Relaxed structures: R-3m KHoS2(10-14) on I-42d AgInSe2(110)

3 cells of KHoS2(10-14) on 2 of AgInSe2(110), with [20-2-1] along [1-10]; the film is strained by +0.6% and −1.8% in the plane and +0.4% along its normal. The learned potential PET-MAD placed the film on the substrate, for up to three pairs of terminations. DFT then relaxed up to 6 Å on each side of the interface, with the rest of the substrate held and the rest of the film rigid, and the same atoms of each slab alone.

The interface (22 Ag, 21 Ho, 22 In, 21 K, 42 S and 44 Se atoms), relaxed in r2SCAN+rVV10:
172
Lattice="5.1362 6.9808 0 -9.4878 6.9808 0 0 0 56" pbc="T T F"
Se -4.614 6.185 6.711
Se 2.698 6.185 6.711
Se 0.02 2.693 7.26
Se -2.156 9.674 7.26
In -2.646 7.216 7.841
In 4.666 7.216 7.841
Ag -4.986 3.939 7.885
Ag 2.326 3.939 7.885
Ag -5.486 6.789 9.089
Ag 1.826 6.789 9.089
In -1.106 3.61 9.392
Se -8.168 6.192 9.384
Se -0.856 6.192 9.384
In -3.282 10.591 9.392
Se -5.657 9.51 9.467
Se 1.655 9.51 9.467
Se 0.095 2.654 11.514
Se -4.672 6.073 11.529
Se 2.64 6.073 11.529
Ag -2.193 6.985 11.539
Ag 5.119 6.985 11.539
Se -2.081 9.635 11.514
In -6.928 10.443 11.536
In 0.384 10.443 11.536
Ag -1.088 3.49 13.7
Se -8.288 6.127 13.723
Se -0.976 6.127 13.723
In -5.832 6.981 13.7
In 1.48 6.981 13.7
Se -5.747 9.58 13.677
Se 1.565 9.58 13.677
Ag -3.264 10.471 13.7
Se -4.632 6.127 15.843
Se 2.68 6.127 15.843
In 0 0 15.867
Se 0.084 2.599 15.889
Ag -4.744 3.49 15.867
Ag 2.568 3.49 15.867
In -2.176 6.981 15.867
Se -2.091 9.58 15.889
In -1.088 3.49 18.033
Se -1.003 6.09 18.01
Ag -5.832 6.981 18.033
Ag 1.48 6.981 18.033
In -3.264 10.471 18.033
Se -3.179 13.07 18.01
Se -3.544 2.636 18.056
Se -5.72 9.617 18.056
Ag 0 0 20.2
Se 0.112 2.636 20.177
In -4.744 3.49 20.2
In 2.568 3.49 20.2
Se -4.659 6.09 20.223
Se 2.653 6.09 20.223
Ag -2.176 6.981 20.2
Se -2.064 9.617 20.177
Se -5.747 9.58 22.344
Se 1.565 9.58 22.344
Ag -1.088 3.49 22.366
Se -8.288 6.127 22.39
Se -0.976 6.127 22.39
In -5.832 6.981 22.366
In 1.48 6.981 22.366
Ag -3.264 10.471 22.366
Se -4.472 5.87 24.319
Ag 2.427 3.565 24.439
Se -1.852 9.526 24.383
In -0.05 0.053 24.511
Se 2.623 6.199 24.533
Se -0.025 2.663 24.604
In -2.126 6.951 24.581
Ag 0.705 10.148 24.875
Ag -5.9 7.199 25.966
In -3.131 10.566 26.367
Se -8.231 6.155 26.548
Se -5.558 9.719 26.458
Ag 1.439 7.003 26.754
In -1.013 3.535 26.858
Se -1.057 6.153 26.886
Se -3.453 2.698 27.272
Se -5.215 6.655 28.529
Se -2.023 9.66 28.517
Se 0.583 2.414 28.578
Se 3.026 6.163 28.668
In -6.591 10.62 28.674
In -5.084 4.168 28.765
Ag -2.608 6.963 28.88
Ag -9.034 6.728 29.107
K 0.531 7.854 30.398
S -5.932 9.628 30.984
Ho -5.338 6.95 31.329
S -4.853 4.188 31.433
S -2.647 7.244 31.406
K -2.86 10.434 31.407
Ho 0.808 2.334 31.482
S 0.433 4.934 31.46
S -8.088 6.599 31.541
K 3.435 5.8 31.648
S -1.827 1.974 31.685
Ho -2.124 4.654 31.696
S -5.409 6.89 34.095
S 0.919 2.253 34.21
S -2.291 4.594 34.3
Ho -8.098 6.579 34.342
K -5.547 10.051 34.318
Ho -1.806 1.888 34.383
Ho -4.977 4.199 34.38
K 0.776 5.439 34.428
K -2.342 7.749 34.383
S -2.517 10.874 34.535
S 3.836 6.206 34.595
S 0.651 8.553 34.565
S -1.769 1.923 37.112
S -4.932 4.249 37.112
S -8.094 6.576 37.112
K 1.251 2.74 37.3
K -1.911 5.067 37.3
Ho 3.821 6.229 37.3
K -5.074 7.394 37.3
Ho 0.658 8.556 37.3
Ho -2.504 10.882 37.3
S 1.109 5.883 37.489
S -2.053 8.21 37.489
S -5.216 10.537 37.489
S 3.841 6.235 40.046
S 0.678 8.562 40.046
S -2.484 10.889 40.046
K -1.437 2.399 40.235
K -4.6 4.725 40.235
Ho 1.132 5.887 40.235
K -7.762 7.052 40.235
Ho -2.03 8.214 40.235
Ho -5.193 10.541 40.235
S 1.583 3.215 40.423
S -1.579 5.542 40.423
S -4.742 7.869 40.423
S 1.153 5.894 42.981
S -2.01 8.221 42.981
S -5.173 10.548 42.981
Ho 1.606 3.219 43.17
Ho -1.556 5.546 43.17
K 4.173 6.711 43.17
Ho -4.719 7.873 43.17
K 1.011 9.038 43.17
K -2.152 11.365 43.17
S -1.105 2.874 43.358
S -4.268 5.201 43.358
S -7.43 7.527 43.358
S 1.601 3.226 45.959
S -1.562 5.553 45.959
S -4.724 7.88 45.959
Ho -1.087 2.883 46.138
Ho -4.25 5.21 46.138
K 1.443 6.324 46.134
Ho -7.412 7.537 46.138
K -1.719 8.65 46.134
K -4.882 10.977 46.134
S 4.482 7.142 46.205
S 1.319 9.469 46.205
S -1.843 11.796 46.205
S -1.16 2.788 48.894
S -4.323 5.115 48.894
Ho 4.413 7.047 48.857
S -7.486 7.442 48.894
Ho 1.25 9.374 48.857
Ho -1.913 11.701 48.857
K 1.899 3.631 49.242
K -1.264 5.957 49.242
S 1.787 6.792 49.247
K -4.426 8.284 49.242
S -1.375 9.119 49.247
S -4.538 11.446 49.247

The strained slab of R-3m KHoS2(10-14) alone (21 Ho, 21 K and 42 S atoms), relaxed in r2SCAN+rVV10:
84
Lattice="5.1362 6.9808 0 -9.4878 6.9808 0 0 0 32" pbc="T T F"
S 0.436 4.934 7.021
K 3.506 5.793 7.008
S -2.727 7.261 7.021
K 0.342 8.119 7.004
S -5.89 9.588 7.02
K -2.821 10.446 7.008
S -1.734 1.986 7.378
Ho 0.981 2.362 7.427
S -4.896 4.313 7.378
Ho -2.181 4.69 7.428
S -8.058 6.639 7.378
Ho -5.344 7.016 7.427
S 0.913 2.269 10.042
S -2.249 4.596 10.043
S -5.412 6.923 10.043
Ho -1.807 1.884 10.121
Ho -4.97 4.211 10.121
K 0.802 5.43 10.122
Ho -8.132 6.538 10.121
K -2.36 7.757 10.123
K -5.524 10.085 10.121
S 3.812 6.21 10.296
S 0.649 8.537 10.296
S -2.513 10.864 10.296
S -1.784 1.903 12.879
S -4.947 4.23 12.879
S -8.11 6.557 12.879
K 1.236 2.72 13.068
K -1.926 5.047 13.068
Ho 3.806 6.209 13.068
K -5.089 7.374 13.068
Ho 0.643 8.536 13.068
Ho -2.519 10.863 13.068
S 1.094 5.864 13.256
S -2.068 8.191 13.256
S -5.231 10.517 13.256
S 3.826 6.215 15.814
S 0.663 8.542 15.814
S -2.499 10.869 15.814
K -1.452 2.379 16.002
K -4.615 4.706 16.002
Ho 1.117 5.868 16.002
K -7.777 7.033 16.002
Ho -2.045 8.195 16.002
Ho -5.208 10.522 16.002
S 1.568 3.195 16.191
S -1.594 5.522 16.191
S -4.757 7.849 16.191
S 1.138 5.874 18.748
S -2.025 8.201 18.748
S -5.188 10.528 18.748
Ho 1.591 3.2 18.937
Ho -1.571 5.526 18.937
K 4.158 6.691 18.937
Ho -4.734 7.853 18.937
K 0.996 9.018 18.937
K -2.167 11.345 18.937
S -1.12 2.854 19.125
S -4.283 5.181 19.125
S -7.445 7.508 19.125
S 1.586 3.206 21.727
S -1.577 5.533 21.727
S -4.74 7.86 21.727
Ho -1.102 2.863 21.906
Ho -4.265 5.19 21.906
K 1.428 6.304 21.901
Ho -7.428 7.517 21.906
K -1.734 8.631 21.901
K -4.897 10.958 21.901
S 4.467 7.122 21.972
S 1.304 9.449 21.972
S -1.858 11.776 21.972
Ho 4.397 7.027 24.624
Ho 1.235 9.354 24.624
Ho -1.928 11.681 24.624
S -1.175 2.768 24.662
S -4.338 5.095 24.662
S -7.501 7.422 24.662
K 1.884 3.611 25.009
K -1.279 5.938 25.009
S 1.772 6.772 25.015
K -4.441 8.265 25.009
S -1.39 9.099 25.015
S -4.553 11.426 25.015
